Relaxed surfaces of Rb3LiO8 (I4/mmm)

Miller indices refer to the conventional cell with roughly a = 6.9 Å, c = 9.4 Å. A slab's termination, or an adsorbate's site, needn't be the most stable one. Unless it was free, the lattice is the bulk crystal's, which may come from another functional.

A (110) slab (3 Li, 24 O and 9 Rb atoms, net moment 12 μB), relaxed in r2SCAN with the first 12 atoms held:
36
Lattice="6.601 0 0 -0.3383 6.5923 0 0 0 28.2989" pbc="T T F"
O 0.46 0.484 12.736
O 5.803 6.109 12.736
Rb 3.301 0 13.17
Rb -0.169 3.296 13.17
O 2.672 2.812 13.605
O 3.591 3.78 13.605
Rb 0 0 15.563
O 4.091 1.464 15.563
O 5.011 2.431 15.563
Li 3.131 3.296 15.563
O 1.252 4.161 15.563
O 2.171 5.129 15.563
O 2.672 2.813 8.06
O 3.59 3.779 8.06
Rb 3.301 0 8.419
Rb -0.169 3.296 8.419
O 0.452 0.476 8.768
O 5.81 6.116 8.768
O 4.727 0.852 10.733
O 5.654 1.827 10.733
O 0.609 4.765 10.733
O 1.535 5.74 10.733
Li 0 0 10.792
Rb 3.131 3.296 10.817
O 2.671 2.812 17.587
O 3.592 3.781 17.587
Rb 3.301 0 17.999
Rb -0.169 3.296 17.999
O 0.464 0.489 18.207
O 5.798 6.103 18.207
Li 0 0 20.065
O 4.754 0.834 20.445
O 5.674 1.802 20.445
O 0.589 4.79 20.445
O 1.509 5.758 20.445
Rb 3.131 3.296 20.488

A (112) slab (4 Li, 32 O and 12 Rb atoms, net moment 16 μB), relaxed in r2SCAN with the first 22 atoms held:
48
Lattice="6.601 0 0 0 9.5715 0 0 0 30.651" pbc="T T F"
O 1.929 0 12.812
O 4.268 1.958 13.194
O 4.268 7.613 13.194
Li 3.808 0 13.677
Rb 0.507 2.393 13.677
Rb 3.808 4.786 13.677
Rb 0.507 7.179 13.677
O 3.348 1.958 14.161
O 3.348 7.613 14.161
O 5.687 0 14.542
O 6.318 4.786 15.141
O 4.768 0 15.51
O 5.398 4.786 16.109
O 1.136 2.827 16.49
O 1.136 6.744 16.49
Rb 0.677 0 16.974
Rb 3.977 2.393 16.974
Li 0.677 4.786 16.974
Rb 3.977 7.179 16.974
O 0.217 2.827 17.457
O 0.217 6.744 17.457
O 2.556 4.786 17.838
O 4.979 0 8.083
O 4.209 0 9.122
O 0.677 2.9 9.9
O 0.677 6.672 9.9
Rb 0.277 0 10.238
Rb 3.515 2.4 10.419
Rb 3.515 7.171 10.419
Li 0.557 4.786 10.611
O 6.288 2.895 10.809
O 6.288 6.676 10.809
O 2.368 4.786 11.367
O 2.826 0 11.823
O 1.43 4.786 12.365
O 3.054 0 18.286
O 1.659 4.786 18.828
O 2.116 0 19.284
O 4.798 1.891 19.842
O 4.798 7.681 19.842
Li 3.928 0 20.04
Rb 0.969 2.386 20.232
Rb 0.969 7.186 20.232
Rb 4.208 4.786 20.413
O 3.808 1.886 20.751
O 3.808 7.686 20.751
O 0.276 4.786 21.529
O 6.107 4.786 22.568

A (112) slab (4 Li, 32 O and 12 Rb atoms, net moment 16 μB), relaxed in r2SCAN with the first 22 atoms held:
48
Lattice="6.601 0 0 0 9.5715 0 0 0 30.651" pbc="T T F"
O 1.929 0 12.812
O 4.268 1.958 13.194
O 4.268 7.613 13.194
Li 3.808 0 13.677
Rb 0.507 2.393 13.677
Rb 3.808 4.786 13.677
Rb 0.507 7.179 13.677
O 3.348 1.958 14.161
O 3.348 7.613 14.161
O 5.687 0 14.542
O 6.318 4.786 15.141
O 4.768 0 15.51
O 5.398 4.786 16.109
O 1.136 2.827 16.49
O 1.136 6.744 16.49
Rb 0.677 0 16.974
Rb 3.977 2.393 16.974
Li 0.677 4.786 16.974
Rb 3.977 7.179 16.974
O 0.217 2.827 17.457
O 0.217 6.744 17.457
O 2.556 4.786 17.838
O 3.089 0 8.875
O 4.385 0 9.08
O 0.683 2.932 9.825
O 0.683 6.64 9.825
Rb 0.415 0 10.039
Rb 3.555 2.382 10.344
Rb 3.555 7.19 10.344
Li 0.578 4.786 10.573
O 6.331 2.904 10.768
O 6.331 6.668 10.768
O 2.386 4.786 11.349
O 2.827 0 11.836
O 1.448 4.786 12.332
O 3.037 0 18.319
O 1.657 4.786 18.815
O 2.099 0 19.302
O 4.754 1.882 19.883
O 4.754 7.69 19.883
Li 3.907 0 20.078
Rb 0.929 2.404 20.307
Rb 0.929 7.168 20.307
Rb 4.07 4.786 20.612
O 3.802 1.854 20.826
O 3.802 7.717 20.826
O 0.1 4.786 21.571
O 1.396 4.786 21.776

A (101) slab (4 Li, 32 O and 12 Rb atoms, net moment 12 μB), relaxed in r2SCAN:
48
Lattice="6.601 0 0 0.3383 11.622 0 0 0 26.7584" pbc="T T F"
Li 4.002 1.654 8.442
O 4.551 11.46 8.666
O 5.465 2.535 9.195
O 3.032 0.239 9.271
Rb 3.179 5.777 9.302
O 6.036 7.121 9.264
O 0.534 8.769 9.3
O 4.281 3.241 9.384
Rb 0.301 0.092 9.462
O 0.402 6.309 9.467
O 1.661 8.175 9.487
Rb 4.232 9.311 10.346
Rb 6.126 4.19 11.363
Rb 3.479 1.708 11.805
O 2.687 4.529 11.824
O 4.376 6.73 11.755
O 0.63 1.309 12.032
O 6.293 10.506 11.959
Rb 0.587 7.724 12.134
O 3.488 7.411 12.504
O 1.927 5.135 12.728
O 5.306 10.996 12.713
O 6.348 1.734 12.931
Li 3.786 5.592 13.343
Li 0.699 11.437 13.415
O 4.399 3.673 13.827
O 2.219 0.272 14.03
O 5.78 6.033 14.046
O 0.997 9.618 14.254
Rb 3.897 9.305 14.624
O 3.516 4.098 14.726
O 4.793 6.523 14.8
O 1.459 0.878 14.935
Rb 0.668 3.699 14.954
O 6.71 10.299 15.004
Rb 4.621 1.217 15.396
Rb 0.252 7.718 16.412
Rb 3.845 5.315 17.297
O 2.824 8.854 17.272
O 4.083 10.72 17.291
O 6.466 2.166 17.374
O 1.114 5.168 17.488
O 3.951 8.26 17.458
O 5.049 9.908 17.494
Rb 1.306 11.252 17.456
O 5.283 2.872 17.563
O 6.535 5.569 18.092
Li 0.145 3.754 18.316

A (211) slab (8 Li, 64 O and 24 Rb atoms, net moment 32 μB), relaxed in r2SCAN with the first 30 atoms held:
96
Lattice="11.3352 0 0 -3.253 12.795 0 0 0 27.3873" pbc="T T F"
O 2.312 2.527 11.881
O 0.685 8.924 11.881
Li 2.021 0.514 12.258
Li 0.394 6.911 12.258
O 0.103 4.898 12.635
O -1.524 11.295 12.635
Rb 5.865 1.666 12.976
Rb 4.238 8.063 12.976
O -0.968 5.574 13.056
O -2.595 11.972 13.056
O 5.77 4.573 13.156
O 4.144 10.97 13.156
O 4.7 5.249 13.578
O 3.073 11.647 13.578
Rb 9.709 2.817 13.694
Rb 8.082 9.215 13.694
O 3.383 0.386 13.81
O 1.756 6.783 13.81
O 2.312 1.062 14.231
O 0.685 7.46 14.231
O 9.05 0.061 14.331
O 7.424 6.458 14.331
Rb 2.218 3.969 14.412
Rb 0.591 10.367 14.412
O 7.98 0.737 14.753
O 6.353 7.134 14.753
Li 6.062 5.121 15.13
Li 4.435 11.519 15.13
O 5.77 3.108 15.506
O 4.144 9.505 15.506
Rb 10.257 0.178 8.309
O 9.128 2.786 8.299
O 8.217 3.691 8.533
O 1.006 9.845 8.508
O 2.614 3.412 8.601
O 2.236 4.681 8.606
Rb 1.996 7.361 8.65
O 0.656 11.114 8.639
O 7.095 10.162 8.65
Rb 3.756 0.99 8.772
O 5.863 10.566 8.992
O 7.44 0.22 9.589
Li 7.799 2.125 9.679
O 5.635 6.786 9.652
Li 6.094 8.709 9.656
O 6.328 0.888 9.97
O 4.522 7.432 10.031
Rb -1.502 9.842 10.017
Rb 0.093 3.541 10.109
O -1.751 12.784 10.204
O -0.038 6.399 10.301
Rb 2.709 10.83 10.581
O 0.512 0.696 10.748
Rb 4.083 4.63 10.753
O -1.04 7.095 10.79
O 9.121 2.035 11.098
O 7.446 8.58 11.093
O 3.356 1.824 11.442
O 8.102 2.886 11.399
O 1.722 8.218 11.423
Rb 7.883 5.747 11.464
O 6.369 9.236 11.554
Rb 6.245 12.077 11.664
Rb -3.042 12.751 15.723
O 0.086 2.796 15.833
Rb -1.427 6.285 15.923
O 3.099 10.208 15.945
O 4.733 3.815 15.965
O -1.646 9.146 15.989
O 10.345 3.452 16.294
O 8.67 9.997 16.289
O 7.496 4.938 16.598
Rb 2.372 7.403 16.635
O 5.943 11.336 16.64
Rb 3.747 1.202 16.806
O 6.494 5.633 17.086
O 4.954 12.043 17.183
Rb 6.363 8.491 17.278
Rb 7.957 2.19 17.37
O 1.934 4.6 17.356
O 0.127 11.145 17.418
Li 0.361 3.323 17.732
O 0.82 5.246 17.736
Li -1.344 9.908 17.708
O -0.985 11.812 17.799
O 0.593 1.466 18.395
Rb 2.699 11.042 18.616
O 5.8 0.918 18.748
O 10.696 1.871 18.737
Rb 4.459 4.671 18.738
O 4.22 7.351 18.782
O 3.841 8.62 18.786
O 5.449 2.188 18.879
O -1.761 8.342 18.854
O 8.663 9.247 19.088
Rb 7.534 11.855 19.078

A (211) slab (8 Li, 64 O and 24 Rb atoms, net moment 32 μB), relaxed in r2SCAN with the first 30 atoms held:
96
Lattice="11.3352 0 0 -3.253 12.795 0 0 0 27.3873" pbc="T T F"
O 2.312 2.527 11.881
O 0.685 8.924 11.881
Li 2.021 0.514 12.258
Li 0.394 6.911 12.258
O 0.103 4.898 12.635
O -1.524 11.295 12.635
Rb 5.865 1.666 12.976
Rb 4.238 8.063 12.976
O -0.968 5.574 13.056
O -2.595 11.972 13.056
O 5.77 4.573 13.156
O 4.144 10.97 13.156
O 4.7 5.249 13.578
O 3.073 11.647 13.578
Rb 9.709 2.817 13.694
Rb 8.082 9.215 13.694
O 3.383 0.386 13.81
O 1.756 6.783 13.81
O 2.312 1.062 14.231
O 0.685 7.46 14.231
O 9.05 0.061 14.331
O 7.424 6.458 14.331
Rb 2.218 3.969 14.412
Rb 0.591 10.367 14.412
O 7.98 0.737 14.753
O 6.353 7.134 14.753
Li 6.062 5.121 15.13
Li 4.435 11.519 15.13
O 5.77 3.108 15.506
O 4.144 9.505 15.506
Rb 10.132 0.204 8.323
O 9.088 2.853 8.309
O 0.996 9.841 8.528
O 2.606 3.416 8.588
O 8.217 3.784 8.612
O 2.235 4.683 8.605
Rb 2.02 7.368 8.649
O 7.049 10.191 8.67
O 0.651 11.11 8.651
Rb 3.763 0.992 8.771
O 5.803 10.562 9.002
O 7.429 0.263 9.585
O 5.624 6.789 9.642
Li 7.785 2.173 9.687
Li 6.076 8.714 9.674
O 6.314 0.926 9.98
Rb -1.532 9.848 10.015
Rb 0.076 3.541 10.103
O 4.512 7.423 10.052
O -1.741 12.789 10.201
O -0.023 6.405 10.297
Rb 2.745 10.848 10.568
O 0.514 0.697 10.728
Rb 4.102 4.618 10.746
O -1.03 7.095 10.779
O 9.118 2.033 11.102
O 7.439 8.574 11.096
O 3.355 1.823 11.44
O 8.092 2.873 11.427
Rb 7.88 5.741 11.427
O 1.723 8.229 11.42
O 6.361 9.237 11.562
Rb 6.248 12.076 11.667
Rb -3.046 12.752 15.721
O 0.095 2.795 15.826
O 3.101 10.209 15.947
O 4.733 3.804 15.967
Rb -1.425 6.292 15.96
O -1.637 9.16 15.96
O 10.352 3.458 16.292
O 8.672 10 16.285
O 7.485 4.937 16.608
Rb 2.354 7.414 16.642
O 5.942 11.336 16.66
Rb 3.71 1.185 16.82
O 6.478 5.628 17.09
O 4.944 12.038 17.186
O 1.944 4.61 17.335
Rb 6.38 8.491 17.285
Rb 7.988 2.184 17.373
O 0.142 11.106 17.408
Li 0.38 3.318 17.714
O 0.832 5.243 17.746
Li -1.329 9.859 17.7
O -0.973 11.769 17.803
O 0.653 1.471 18.385
Rb 2.693 11.041 18.617
O 5.805 0.922 18.736
O 10.742 1.841 18.718
Rb 4.436 4.664 18.738
O 4.221 7.349 18.782
O -1.761 8.248 18.775
O 3.849 8.616 18.799
O 5.459 2.192 18.859
O 8.703 9.179 19.078
Rb 7.659 11.828 19.065
